Relaxed structures from a DFT study of these cases:
- the reaction N-H* + MoO2Cl2 → N-MoO2Cl* + HCl at a full inhibitor layer of acetylacetone (enol) (bound by Hacac + NH2* → C5H7O2* + NH3; 3.4 per nm²), less one molecule per cell, on amorphous Si3N4 with 4.3 NH2 and 4.3 NH per nm²
- MoO2Cl2 adsorbed on a full inhibitor layer of acetylacetone (enol) (bound by Hacac + NH2* → C5H7O2* + NH3; 3.4 per nm²), less one molecule per cell, on amorphous Si3N4 with 4.3 NH2 and 4.3 NH per nm²
- the reaction [C5H7O2]* + MoO2Cl2 → Cl* + [C5H7O2]MoO2Cl at a full inhibitor layer of acetylacetone (enol) (bound by Hacac + NH2* → C5H7O2* + NH3; 3.4 per nm²), less one molecule per cell, on amorphous Si3N4 with 4.3 NH2 and 4.3 NH per nm²
- MoO2Cl2 adsorbed on a full inhibitor layer of acetylacetone (enol) (bound by Hacac + NH2* → C5H7O2* + NH3; 3.4 per nm²) on amorphous Si3N4 with 4.3 NH2 and 4.3 NH per nm²
- the reaction [C5H7O2]* + MoO2Cl2 → Cl* + [C5H7O2]MoO2Cl at a full inhibitor layer of acetylacetone (enol) (bound by Hacac + NH2* → C5H7O2* + NH3; 3.4 per nm²) on amorphous Si3N4 with 4.3 NH2 and 4.3 NH per nm²
- the reaction N-H* + MoO2Cl2 → N-MoO2Cl* + HCl at a full inhibitor layer of acetylacetone (enol) (bound by Hacac + NH2* → C5H7O2* + NH3; 3.4 per nm²) on amorphous Si3N4 with 4.3 NH2 and 4.3 NH per nm²

They can include metastable forms and reference structures, such as a clean host or a free molecule. Learned potentials proposed many of the starting structures, and made any amorphous part.

A slab (C20Cl2H48MoN42O10Si31), relaxed in r2SCAN+rVV10 with the first 39 atoms held:
154
Lattice="10.7284 0 0 0.5929 10.8538 0 0 0 27.5" pbc="T T F"
H 2.188 4.547 6
H 5.754 2.33 6.18
H 10.494 4.261 6.169
H 3.997 7.335 6.398
H 6.981 8.052 6.417
H 3.483 2.948 6.589
H 6.258 10.457 6.727
H 5.228 4.859 6.786
Si 1.007 4.577 6.898
H 1.956 8.568 7.009
H 10.335 1.802 7.178
N 3.734 6.919 7.282
Si 5.192 1.868 7.478
N 3.711 2.662 7.536
N 8.811 6.255 7.483
H 2.967 10.382 7.474
N 5.474 0.144 7.553
H 8.732 0.884 7.605
H 11.187 8.916 7.608
N 0.959 6.191 7.706
Si 7.428 7.49 7.714
N 8.138 0.096 7.828
Si 4.791 5.75 7.882
Si 2.231 7.385 7.867
N 10.335 8.554 8.019
N 1.193 3.546 8.275
Si 10.277 6.88 8.401
N 3.258 10.443 8.433
Si 10.619 2.415 8.501
N 6.178 6.616 8.522
Si 6.697 0.455 8.707
N 6.376 2.136 8.839
Si 2.889 3.427 8.774
Si 9.291 9.658 8.783
Si 8.696 4.95 8.914
N 7.897 8.588 8.904
N 9.094 3.269 8.985
N 3.942 4.813 9.137
N 2.371 7.853 9.543
N 0.547 1.133 9.548
Si 2.268 0.798 9.613
Si 3.49 9.264 9.636
Si 7.495 3.025 9.839
N 9.795 5.968 9.786
N 7.275 4.738 9.896
N 3.068 2.275 10.007
N 4.989 8.64 10.017
Si 6.648 8.92 10.044
Si 6.427 6.2 10.215
N 7.118 10.531 10.348
N 9.663 10.515 10.309
Si 3.93 5.1 10.825
N 3.435 10.57 10.804
Si 10.546 0.252 10.885
Si 1.966 7.077 11.11
N 7.047 7.586 11.092
N 5.014 6.292 11.243
N 2.314 5.345 11.325
N 7.776 2.431 11.447
Si 10.025 5.753 11.448
Si 8.448 10.346 11.511
Si 3.672 2.453 11.62
N 4.657 3.796 11.601
Si 4.712 7.955 11.633
N 0.982 9.679 11.624
N 11.108 7.054 11.746
N 10.513 4.106 11.772
N 3.042 7.993 12.143
N 4.76 1.27 12.194
N 10.511 1.357 12.242
Si 9.433 2.759 12.275
Si 1.413 4.233 12.34
Si 4.405 10.7 12.255
Si 10.654 8.57 12.432
N 8.973 8.86 12.359
Si 6.46 1.718 12.538
H 5.113 4.061 12.463
N 8.724 6.028 12.528
Si 7.932 7.517 12.521
N 2.229 2.715 12.601
N 5.296 9.278 12.603
N 7.445 0.393 12.917
Si 2.16 9.355 12.863
Si 1.283 1.371 13.183
H 8.524 5.287 13.195
N 2.957 10.838 13.303
H 5.327 9.086 13.61
O 6.233 2.862 13.732
H 7.763 10.653 13.691
H 3.537 6.223 13.802
N 9.046 3.201 13.862
O 1.149 4.857 13.889
O 7.012 7.593 13.917
N 0.881 8.787 13.884
H 3.758 4.486 14.086
H 9.733 3.712 14.415
H 8.608 2.51 14.454
H 6.213 5.205 14.517
C 3.395 5.419 14.528
H 1.008 8.081 14.598
O 0.739 1.593 14.756
O 5.584 0.267 14.914
C 1.957 5.264 14.865
C 6.329 3.136 15.032
H 9.359 6.833 14.952
H 9.333 8.595 15.035
H 3.425 1.513 15.107
O 4.469 8.219 15.11
C 7.419 7.705 15.193
H 9.678 0.119 15.261
C 6.606 4.572 15.314
H 7.688 4.728 15.367
H 3.98 5.644 15.412
C 8.885 7.685 15.445
H 2.796 3.095 15.563
C 1.451 1.499 15.877
C 2.828 2.045 15.852
C 5.743 0.876 15.978
O 10.004 4.686 16.032
C 6.178 2.25 16.054
C 1.495 5.514 16.122
C 5.098 7.986 16.143
C 9.299 0.376 16.249
H 8.885 1.389 16.198
C 6.535 7.828 16.216
H 6.185 4.877 16.27
H 9.091 7.655 16.511
H 9.099 10.548 16.552
C 10.898 5.256 16.656
H 3.303 1.963 16.825
H 2.228 5.897 16.821
C 0.944 0.955 17.022
H 6.298 2.667 17.046
H 6.974 7.821 17.206
H 5.001 10.61 17.186
C 5.403 0.197 17.278
C 10.388 0.394 17.263
H 3.346 8.219 17.361
H 6.689 10.22 17.436
C 4.362 7.837 17.454
H 4.319 6.775 17.72
H 1.597 0.953 17.885
H 5.447 0.857 18.141
C 10.665 5.707 18.075
H 10.888 6.772 18.187
H 4.883 8.338 18.272
H 9.635 5.513 18.364
O 8.775 8.996 18.414
O 10.797 10.791 18.425
H 0.608 5.174 18.753
Cl 8.108 1.657 19.274
Mo 9.088 10.197 19.577
O 10.169 9.608 20.718
Cl 7.114 10.084 20.749

A slab (C20Cl2H48MoN42O10Si31), relaxed in r2SCAN+rVV10 with the first 39 atoms held:
154
Lattice="10.7284 0 0 0.5929 10.8538 0 0 0 27.5" pbc="T T F"
H 2.188 4.547 6
H 5.754 2.33 6.18
H 10.494 4.261 6.169
H 3.997 7.335 6.398
H 6.981 8.052 6.417
H 3.483 2.948 6.589
H 6.258 10.457 6.727
H 5.228 4.859 6.786
Si 1.007 4.577 6.898
H 1.956 8.568 7.009
H 10.335 1.802 7.178
N 3.734 6.919 7.282
Si 5.192 1.868 7.478
N 3.711 2.662 7.536
N 8.811 6.255 7.483
H 2.967 10.382 7.474
N 5.474 0.144 7.553
H 8.732 0.884 7.605
H 11.187 8.916 7.608
N 0.959 6.191 7.706
Si 7.428 7.49 7.714
N 8.138 0.096 7.828
Si 4.791 5.75 7.882
Si 2.231 7.385 7.867
N 10.335 8.554 8.019
N 1.193 3.546 8.275
Si 10.277 6.88 8.401
N 3.258 10.443 8.433
Si 10.619 2.415 8.501
N 6.178 6.616 8.522
Si 6.697 0.455 8.707
N 6.376 2.136 8.839
Si 2.889 3.427 8.774
Si 9.291 9.658 8.783
Si 8.696 4.95 8.914
N 7.897 8.588 8.904
N 9.094 3.269 8.985
N 3.942 4.813 9.137
N 2.371 7.853 9.543
Si 2.266 0.798 9.612
N 0.545 1.133 9.552
Si 3.49 9.263 9.636
Si 7.494 3.025 9.835
N 9.794 5.969 9.784
N 7.276 4.738 9.896
N 3.068 2.275 10.007
N 4.988 8.638 10.018
Si 6.647 8.919 10.044
Si 6.428 6.201 10.216
N 7.116 10.531 10.346
N 9.661 10.513 10.314
Si 3.931 5.1 10.825
N 3.433 10.571 10.802
Si 10.545 0.252 10.891
Si 1.968 7.077 11.112
N 7.051 7.587 11.094
N 5.016 6.291 11.244
N 2.316 5.345 11.33
N 7.776 2.427 11.44
Si 10.029 5.757 11.446
Si 8.442 10.345 11.512
Si 3.668 2.454 11.62
N 4.658 3.794 11.599
Si 4.712 7.954 11.636
N 0.982 9.681 11.636
N 11.11 7.057 11.743
N 10.52 4.109 11.761
N 3.044 7.992 12.143
N 4.755 1.271 12.198
N 10.509 1.362 12.249
Si 9.434 2.769 12.261
Si 1.414 4.233 12.344
Si 4.402 10.699 12.251
Si 10.655 8.569 12.439
N 8.973 8.864 12.369
Si 6.453 1.725 12.524
H 5.095 4.066 12.469
N 8.732 6.031 12.528
Si 7.937 7.516 12.526
N 2.23 2.713 12.602
N 5.302 9.282 12.598
N 7.415 0.39 12.913
Si 2.162 9.347 12.873
Si 1.289 1.371 13.19
H 8.531 5.281 13.185
N 2.959 10.834 13.304
H 5.322 9.073 13.601
O 6.226 2.855 13.728
H 7.723 10.652 13.685
N 9.03 3.249 13.83
O 1.148 4.835 13.9
H 3.556 6.018 13.87
O 7.016 7.591 13.92
N 0.881 8.782 13.892
H 3.793 4.282 14.184
H 8.535 2.607 14.427
H 9.72 3.747 14.39
H 6.174 5.24 14.417
C 3.414 5.219 14.604
H 1.006 8.093 14.623
H 9.546 0.278 14.67
O 0.767 1.595 14.765
C 1.976 5.047 14.926
C 6.316 3.192 15.011
O 4.444 8.122 14.992
H 9.369 8.452 15.047
O 5.643 0.283 15.079
H 9.276 6.691 15.106
C 6.583 4.64 15.229
C 7.389 7.703 15.205
H 3.384 1.261 15.287
H 7.665 4.799 15.261
H 3.984 5.463 15.494
C 8.842 7.612 15.507
C 9.138 0.34 15.675
H 8.821 10.607 15.759
C 1.357 1.163 15.883
H 8.909 1.392 15.872
O 9.951 4.631 16.04
C 5.898 0.941 16.093
C 2.75 1.617 16.103
C 6.203 2.352 16.076
H 2.776 2.71 16.092
C 5.045 8.053 16.068
H 6.178 4.979 16.18
C 1.548 5.071 16.217
C 6.476 7.884 16.196
H 9.017 7.645 16.58
C 10.953 4.797 16.739
C 10.696 10.738 16.709
C 0.711 0.367 16.787
H 3.145 1.254 17.05
H 6.334 2.83 17.039
H 2.314 5.27 16.955
H 6.885 7.916 17.197
C 4.249 8.147 17.347
H 3.679 9.08 17.342
H 3.496 7.356 17.355
C 5.898 0.289 17.453
H 5.773 10.327 17.476
O 10.217 9.939 17.562
H 7.479 10.708 17.647
H 1.275 0.076 17.663
O 1.064 7.843 17.839
C 10.854 4.656 18.235
H 5.691 0.997 18.254
H 4.854 8.088 18.25
H 0.359 3.618 18.497
H 9.839 4.866 18.568
H 0.835 5.292 18.76
Mo 11.069 8.683 19.118
Cl 8.766 8.562 19.525
O 1.323 9.977 19.582
Cl 0.728 7.239 20.857

A slab (C20Cl2H48MoN42O10Si31), relaxed in r2SCAN+rVV10 with the first 39 atoms held:
154
Lattice="10.7284 0 0 0.5929 10.8538 0 0 0 27.5" pbc="T T F"
H 2.188 4.547 6
H 5.754 2.33 6.18
H 10.494 4.261 6.169
H 3.997 7.335 6.398
H 6.981 8.052 6.417
H 3.483 2.948 6.589
H 6.258 10.457 6.727
H 5.228 4.859 6.786
Si 1.007 4.577 6.898
H 1.956 8.568 7.009
H 10.335 1.802 7.178
N 3.734 6.919 7.282
Si 5.192 1.868 7.478
N 3.711 2.662 7.536
N 8.811 6.255 7.483
H 2.967 10.382 7.474
N 5.474 0.144 7.553
H 8.732 0.884 7.605
H 11.187 8.916 7.608
N 0.959 6.191 7.706
Si 7.428 7.49 7.714
N 8.138 0.096 7.828
Si 4.791 5.75 7.882
Si 2.231 7.385 7.867
N 10.335 8.554 8.019
N 1.193 3.546 8.275
Si 10.277 6.88 8.401
N 3.258 10.443 8.433
Si 10.619 2.415 8.501
N 6.178 6.616 8.522
Si 6.697 0.455 8.707
N 6.376 2.136 8.839
Si 2.889 3.427 8.774
Si 9.291 9.658 8.783
Si 8.696 4.95 8.914
N 7.897 8.588 8.904
N 9.094 3.269 8.985
N 3.942 4.813 9.137
N 2.371 7.853 9.543
N 0.546 1.133 9.55
Si 2.267 0.798 9.613
Si 3.49 9.263 9.636
Si 7.494 3.026 9.835
N 9.794 5.969 9.784
N 7.276 4.739 9.896
N 3.067 2.275 10.007
N 4.988 8.639 10.02
Si 6.647 8.919 10.044
Si 6.429 6.201 10.217
N 7.115 10.531 10.345
N 9.661 10.515 10.312
Si 3.932 5.099 10.825
N 3.434 10.57 10.804
Si 10.544 0.253 10.889
Si 1.969 7.076 11.112
N 7.049 7.588 11.096
N 5.016 6.291 11.245
N 2.317 5.345 11.33
N 7.775 2.428 11.441
Si 10.029 5.756 11.445
Si 8.443 10.344 11.51
Si 3.667 2.453 11.621
N 4.658 3.793 11.599
Si 4.713 7.954 11.637
N 0.982 9.682 11.631
N 11.11 7.057 11.743
N 10.521 4.109 11.761
N 3.044 7.992 12.145
N 4.756 1.27 12.196
N 10.507 1.363 12.245
Si 9.433 2.77 12.261
Si 1.414 4.234 12.344
Si 4.403 10.698 12.255
Si 10.656 8.57 12.436
N 8.975 8.864 12.364
Si 6.453 1.722 12.524
H 5.103 4.064 12.465
N 8.73 6.03 12.524
Si 7.938 7.517 12.527
N 2.229 2.713 12.604
N 5.298 9.278 12.607
N 7.419 0.389 12.91
Si 2.161 9.351 12.868
Si 1.285 1.371 13.189
H 8.532 5.281 13.185
N 2.957 10.836 13.304
H 5.318 9.075 13.613
O 6.237 2.858 13.727
H 7.725 10.646 13.678
N 9.031 3.253 13.83
O 1.15 4.837 13.899
H 3.539 6.075 13.853
O 7.03 7.595 13.928
N 0.881 8.785 13.888
H 3.799 4.34 14.147
H 8.535 2.61 14.425
H 9.727 3.744 14.389
H 6.177 5.234 14.459
C 3.413 5.268 14.58
H 1.004 8.098 14.62
H 9.519 0.292 14.671
O 0.745 1.589 14.76
C 1.981 5.075 14.916
O 5.605 0.275 15.011
C 6.294 3.173 15.017
H 9.403 8.449 15.041
H 9.317 6.685 15.072
O 4.476 8.175 15.07
C 7.427 7.689 15.21
H 3.351 1.262 15.299
C 6.577 4.614 15.261
H 7.661 4.761 15.293
H 3.988 5.507 15.469
C 8.884 7.598 15.49
C 9.105 0.346 15.675
H 8.792 10.604 15.752
C 1.326 1.167 15.885
H 8.864 1.394 15.876
C 5.826 0.91 16.046
O 9.974 4.616 16.046
C 2.715 1.627 16.109
C 6.141 2.319 16.066
H 2.738 2.721 16.083
C 5.087 7.95 16.116
H 6.174 4.942 16.217
C 1.562 5.103 16.209
C 6.528 7.831 16.217
H 9.072 7.614 16.561
C 10.979 4.786 16.738
C 10.661 10.75 16.713
C 0.676 0.375 16.791
H 2.327 5.328 16.941
H 6.241 2.778 17.041
H 3.106 1.276 17.062
H 6.944 7.819 17.217
H 3.27 7.956 17.263
C 5.765 0.224 17.386
C 4.329 7.757 17.407
H 5.582 10.315 17.368
O 10.176 9.96 17.572
H 7.31 10.569 17.575
H 1.24 0.084 17.667
H 4.461 6.728 17.759
O 0.989 7.846 17.862
H 5.594 0.919 18.208
C 10.904 4.608 18.231
H 4.73 8.392 18.201
H 0.573 3.619 18.485
H 9.87 4.659 18.565
H 0.781 5.344 18.76
Mo 11.008 8.708 19.136
Cl 8.706 8.635 19.556
O 1.283 9.987 19.595
Cl 0.646 7.258 20.878

A slab (C20H48N42O8Si31), relaxed in r2SCAN+rVV10 with the first 39 atoms held:
149
Lattice="10.7284 0 0 0.5929 10.8538 0 0 0 27.5" pbc="T T F"
H 2.188 4.547 6
H 5.754 2.33 6.18
H 10.494 4.261 6.169
H 3.997 7.335 6.398
H 6.981 8.052 6.417
H 3.483 2.948 6.589
H 6.258 10.457 6.727
H 5.228 4.859 6.786
Si 1.007 4.577 6.898
H 1.956 8.568 7.009
H 10.335 1.802 7.178
N 3.734 6.919 7.282
Si 5.192 1.868 7.478
N 3.711 2.662 7.536
N 8.811 6.255 7.483
H 2.967 10.382 7.474
N 5.474 0.144 7.553
H 8.732 0.884 7.605
H 11.187 8.916 7.608
N 0.959 6.191 7.706
Si 7.428 7.49 7.714
N 8.138 0.096 7.828
Si 4.791 5.75 7.882
Si 2.231 7.385 7.867
N 10.335 8.554 8.019
N 1.193 3.546 8.275
Si 10.277 6.88 8.401
N 3.258 10.443 8.433
Si 10.619 2.415 8.501
N 6.178 6.616 8.522
Si 6.697 0.455 8.707
N 6.376 2.136 8.839
Si 2.889 3.427 8.774
Si 9.291 9.658 8.783
Si 8.696 4.95 8.914
N 7.897 8.588 8.904
N 9.094 3.269 8.985
N 3.942 4.813 9.137
N 2.371 7.853 9.543
Si 2.265 0.799 9.611
N 0.544 1.132 9.55
Si 3.489 9.264 9.635
Si 7.496 3.026 9.838
N 9.793 5.967 9.787
N 7.275 4.739 9.896
N 3.071 2.273 10.003
N 4.988 8.639 10.015
Si 6.647 8.92 10.043
Si 6.427 6.2 10.215
N 7.115 10.532 10.348
N 9.662 10.513 10.315
Si 3.931 5.1 10.824
N 3.431 10.571 10.801
Si 10.547 0.252 10.893
Si 1.964 7.078 11.111
N 7.054 7.585 11.088
N 5.016 6.292 11.245
N 2.313 5.344 11.324
N 7.776 2.434 11.448
Si 10.023 5.755 11.451
Si 8.443 10.346 11.514
Si 3.667 2.453 11.618
N 4.659 3.794 11.597
Si 4.706 7.956 11.631
N 0.983 9.677 11.63
N 11.105 7.056 11.744
N 10.51 4.109 11.782
N 3.042 7.991 12.143
N 4.758 1.271 12.197
N 10.511 1.357 12.25
Si 9.437 2.758 12.284
Si 1.415 4.229 12.339
Si 4.398 10.702 12.251
Si 10.653 8.57 12.437
N 8.97 8.864 12.373
Si 6.456 1.725 12.525
H 5.086 4.064 12.472
N 8.724 6.034 12.538
Si 7.929 7.52 12.522
N 2.229 2.712 12.592
N 5.302 9.284 12.59
N 7.425 0.394 12.918
Si 2.16 9.351 12.874
Si 1.286 1.372 13.204
H 8.534 5.295 13.21
N 2.962 10.834 13.301
H 5.319 9.082 13.593
O 6.213 2.849 13.735
H 7.752 10.66 13.7
H 3.636 6.019 13.772
N 9.051 3.19 13.878
O 1.165 4.853 13.891
O 6.979 7.594 13.904
N 0.878 8.783 13.887
H 3.758 4.292 14.193
H 9.749 3.698 14.42
H 6.233 5.223 14.399
H 8.65 2.477 14.473
C 3.438 5.277 14.55
H 0.994 8.11 14.634
O 0.794 1.619 14.769
H 9.52 0.095 14.866
C 1.99 5.217 14.868
C 6.37 3.18 15.009
O 4.378 8.167 14.993
H 9.285 8.509 15.009
O 5.682 0.265 15.108
H 3.469 1.697 15.143
H 9.238 6.75 15.099
C 6.615 4.632 15.231
C 7.334 7.706 15.191
H 7.692 4.804 15.313
H 4.016 5.538 15.43
C 8.787 7.664 15.492
C 9.344 0.157 15.941
C 1.512 1.23 15.853
C 2.831 1.899 16.008
C 6.019 0.922 16.094
C 6.325 2.331 16.071
H 2.68 2.98 16.074
O 10.014 4.764 16.057
C 1.537 5.509 16.119
C 4.979 8.041 16.06
H 9.215 1.216 16.184
H 6.159 4.972 16.159
C 6.409 7.846 16.179
H 9.039 10.452 16.201
C 10.929 5.339 16.649
H 8.983 7.735 16.559
C 1.05 0.311 16.725
C 11.103 10.444 16.706
H 2.283 5.882 16.81
H 3.341 1.557 16.906
H 6.509 2.799 17.031
H 6.812 7.841 17.185
H 3.165 8.329 17.173
C 4.212 8.094 17.362
O 10.977 9.414 17.366
H 6.737 10.057 17.362
H 1.716 0.022 17.53
C 6.075 0.282 17.464
H 4.29 7.132 17.88
H 5.157 0.527 18.009
C 10.708 5.912 18.027
H 10.896 6.99 18.018
H 4.644 8.84 18.034
H 6.912 0.662 18.05
H 9.689 5.713 18.353
H 0.683 5.47 18.738

A slab (C20H48N42O8Si31), relaxed in r2SCAN+rVV10 with the first 39 atoms held:
149
Lattice="10.7284 0 0 0.5929 10.8538 0 0 0 27.5" pbc="T T F"
H 2.188 4.547 6
H 5.754 2.33 6.18
H 10.494 4.261 6.169
H 3.997 7.335 6.398
H 6.981 8.052 6.417
H 3.483 2.948 6.589
H 6.258 10.457 6.727
H 5.228 4.859 6.786
Si 1.007 4.577 6.898
H 1.956 8.568 7.009
H 10.335 1.802 7.178
N 3.734 6.919 7.282
Si 5.192 1.868 7.478
N 3.711 2.662 7.536
N 8.811 6.255 7.483
H 2.967 10.382 7.474
N 5.474 0.144 7.553
H 8.732 0.884 7.605
H 11.187 8.916 7.608
N 0.959 6.191 7.706
Si 7.428 7.49 7.714
N 8.138 0.096 7.828
Si 4.791 5.75 7.882
Si 2.231 7.385 7.867
N 10.335 8.554 8.019
N 1.193 3.546 8.275
Si 10.277 6.88 8.401
N 3.258 10.443 8.433
Si 10.619 2.415 8.501
N 6.178 6.616 8.522
Si 6.697 0.455 8.707
N 6.376 2.136 8.839
Si 2.889 3.427 8.774
Si 9.291 9.658 8.783
Si 8.696 4.95 8.914
N 7.897 8.588 8.904
N 9.094 3.269 8.985
N 3.942 4.813 9.137
N 2.371 7.853 9.543
Si 2.266 0.798 9.612
N 0.545 1.133 9.55
Si 3.489 9.264 9.635
Si 7.496 3.025 9.837
N 9.793 5.968 9.787
N 7.276 4.738 9.897
N 3.069 2.273 10.004
N 4.988 8.638 10.017
Si 6.647 8.919 10.044
Si 6.427 6.2 10.216
N 7.115 10.531 10.348
N 9.66 10.515 10.313
Si 3.93 5.1 10.824
N 3.432 10.57 10.802
Si 10.546 0.252 10.89
Si 1.964 7.078 11.11
N 7.054 7.584 11.088
N 5.016 6.293 11.246
N 2.312 5.344 11.323
N 7.776 2.434 11.447
Si 10.023 5.755 11.45
Si 8.442 10.347 11.513
Si 3.667 2.453 11.618
N 4.656 3.795 11.598
Si 4.704 7.955 11.632
N 0.982 9.678 11.626
N 11.105 7.056 11.744
N 10.51 4.109 11.779
N 3.039 7.991 12.143
N 4.757 1.272 12.198
N 10.51 1.357 12.246
Si 9.436 2.758 12.28
Si 1.414 4.228 12.337
Si 4.399 10.703 12.253
Si 10.653 8.571 12.434
N 8.97 8.864 12.369
Si 6.456 1.726 12.527
H 5.087 4.065 12.472
N 8.724 6.033 12.537
Si 7.929 7.52 12.522
N 2.227 2.711 12.593
N 5.298 9.282 12.596
N 7.427 0.395 12.916
Si 2.159 9.353 12.87
Si 1.283 1.372 13.203
H 8.536 5.297 13.212
N 2.96 10.835 13.303
H 5.316 9.081 13.599
O 6.221 2.859 13.731
H 7.753 10.661 13.697
H 3.648 5.985 13.784
N 9.051 3.188 13.875
O 1.163 4.856 13.887
O 6.985 7.595 13.907
N 0.877 8.786 13.884
H 3.747 4.258 14.207
H 9.746 3.699 14.416
H 6.242 5.229 14.417
H 8.655 2.472 14.468
C 3.437 5.246 14.561
H 0.997 8.107 14.624
O 0.779 1.618 14.764
H 9.514 0.14 14.85
C 1.986 5.203 14.87
C 6.371 3.181 15.009
O 4.387 8.13 15.009
H 9.298 8.547 14.979
O 5.637 0.289 15.051
H 9.255 6.79 15.092
H 3.435 1.701 15.162
C 6.633 4.629 15.239
C 7.351 7.737 15.189
H 7.712 4.792 15.304
H 4.013 5.501 15.445
C 8.806 7.708 15.478
C 9.302 0.183 15.92
C 1.478 1.233 15.861
C 2.797 1.895 16.029
O 9.996 4.783 16.037
C 5.901 0.937 16.065
C 6.283 2.327 16.065
H 2.65 2.977 16.104
C 1.527 5.497 16.119
C 4.995 7.996 16.071
H 8.995 10.467 16.141
H 9.154 1.236 16.176
H 6.194 4.965 16.177
C 6.433 7.88 16.183
H 9.011 7.794 16.542
C 10.913 5.346 16.637
C 0.996 0.329 16.739
C 11.042 10.475 16.718
H 2.272 5.854 16.818
H 3.302 1.542 16.925
H 6.441 2.787 17.033
H 6.844 7.913 17.185
H 3.188 8.238 17.209
C 5.798 0.293 17.429
C 4.219 7.922 17.368
O 10.892 9.468 17.407
H 5.71 10.302 17.38
H 1.647 0.051 17.56
H 4.228 6.887 17.73
H 7.377 10.777 17.729
C 10.684 5.924 18.012
H 10.857 7.005 17.995
H 5.471 1.002 18.191
H 4.68 8.52 18.156
H 9.667 5.714 18.337
H 0.665 5.5 18.728

A slab (C20Cl2H48MoN42O10Si31), relaxed in r2SCAN+rVV10 with the first 39 atoms held:
154
Lattice="10.7284 0 0 0.5929 10.8538 0 0 0 27.5" pbc="T T F"
H 2.188 4.547 6
H 5.754 2.33 6.18
H 10.494 4.261 6.169
H 3.997 7.335 6.398
H 6.981 8.052 6.417
H 3.483 2.948 6.589
H 6.258 10.457 6.727
H 5.228 4.859 6.786
Si 1.007 4.577 6.898
H 1.956 8.568 7.009
H 10.335 1.802 7.178
N 3.734 6.919 7.282
Si 5.192 1.868 7.478
N 3.711 2.662 7.536
N 8.811 6.255 7.483
H 2.967 10.382 7.474
N 5.474 0.144 7.553
H 8.732 0.884 7.605
H 11.187 8.916 7.608
N 0.959 6.191 7.706
Si 7.428 7.49 7.714
N 8.138 0.096 7.828
Si 4.791 5.75 7.882
Si 2.231 7.385 7.867
N 10.335 8.554 8.019
N 1.193 3.546 8.275
Si 10.277 6.88 8.401
N 3.258 10.443 8.433
Si 10.619 2.415 8.501
N 6.178 6.616 8.522
Si 6.697 0.455 8.707
N 6.376 2.136 8.839
Si 2.889 3.427 8.774
Si 9.291 9.658 8.783
Si 8.696 4.95 8.914
N 7.897 8.588 8.904
N 9.094 3.269 8.985
N 3.942 4.813 9.137
N 2.371 7.853 9.543
Si 2.267 0.798 9.615
N 0.547 1.142 9.564
Si 3.488 9.264 9.637
Si 7.498 3.023 9.841
N 9.791 5.969 9.787
N 7.275 4.736 9.897
N 3.078 2.272 9.999
N 4.985 8.637 10.02
Si 6.645 8.916 10.044
Si 6.426 6.197 10.215
N 7.116 10.528 10.345
N 9.664 10.522 10.312
Si 3.931 5.098 10.823
N 3.433 10.571 10.806
Si 10.544 0.261 10.903
Si 1.962 7.075 11.106
N 7.054 7.579 11.084
N 5.013 6.291 11.244
N 2.311 5.341 11.313
Si 10.02 5.753 11.449
N 7.777 2.427 11.452
Si 8.446 10.341 11.506
Si 3.678 2.453 11.609
N 4.663 3.797 11.603
Si 4.698 7.95 11.634
N 0.977 9.683 11.632
N 11.105 7.054 11.737
N 10.506 4.101 11.761
N 3.034 7.989 12.141
N 4.759 1.27 12.186
N 10.512 1.361 12.278
Si 9.428 2.767 12.293
Si 1.409 4.225 12.315
Si 4.4 10.701 12.26
Si 10.652 8.567 12.431
N 8.97 8.856 12.353
Si 6.457 1.709 12.53
H 5.09 4.075 12.476
N 8.729 6.032 12.541
Si 7.932 7.513 12.515
N 2.232 2.714 12.574
N 5.291 9.273 12.595
N 7.432 0.378 12.912
Si 2.153 9.349 12.868
Si 1.304 1.384 13.209
H 8.551 5.305 13.232
N 2.953 10.831 13.311
H 5.342 9.097 13.597
H 7.739 10.637 13.679
O 6.321 2.828 13.75
H 3.687 5.831 13.801
N 9.039 3.253 13.87
O 1.136 4.877 13.851
O 6.992 7.58 13.905
N 0.876 8.77 13.886
H 3.645 4.115 14.29
H 9.723 3.794 14.393
H 8.582 2.599 14.487
C 3.399 5.136 14.595
H 6.155 5.204 14.65
H 1.019 8.039 14.572
O 5.37 0.215 14.776
C 1.943 5.208 14.848
C 5.994 3.105 15.012
H 9.395 7.289 14.978
O 4.36 7.967 15.021
H 9.108 9.028 14.998
Cl 0.872 1.817 15.198
C 7.347 7.845 15.168
C 6.442 4.47 15.407
C 8.791 8.076 15.433
H 7.534 4.496 15.466
H 3.958 5.386 15.489
C 4.91 0.923 15.674
C 5.316 2.297 15.872
O 9.865 5.152 15.875
H 7.625 0.65 15.999
C 1.46 5.597 16.061
C 4.996 7.891 16.073
H 9.381 0.331 16.19
C 6.435 7.913 16.173
H 3.937 10.427 16.162
H 6.037 4.764 16.373
C 10.817 5.607 16.508
H 8.985 8.095 16.502
C 3.934 0.344 16.657
C 8.461 0.623 16.697
H 5.054 2.748 16.822
H 2.205 5.904 16.782
H 3.281 1.104 17.08
H 8.611 1.636 17.087
H 3.208 8.033 17.243
H 6.844 8.071 17.162
C 4.257 7.781 17.391
H 5.115 10.747 17.463
H 4.328 6.752 17.762
H 10.84 7.319 17.79
C 8.701 10.542 17.819
C 10.596 6.254 17.86
O 7.535 10.267 18.072
H 9.561 6.131 18.171
H 4.705 8.423 18.152
O 0.188 0.573 18.253
O 9.898 3.291 18.436
Cl 2.414 3.259 18.542
H 0.535 5.824 18.61
C 9.757 9.885 18.609
C 11.028 10.275 18.807
Mo 0.415 2.292 18.97
H 2.201 9.367 19.05
H 9.427 9.005 19.149
C 1.3 9.557 19.64
H 0.903 8.613 20.007
H 1.594 10.174 20.494
O 0.247 2.155 20.637
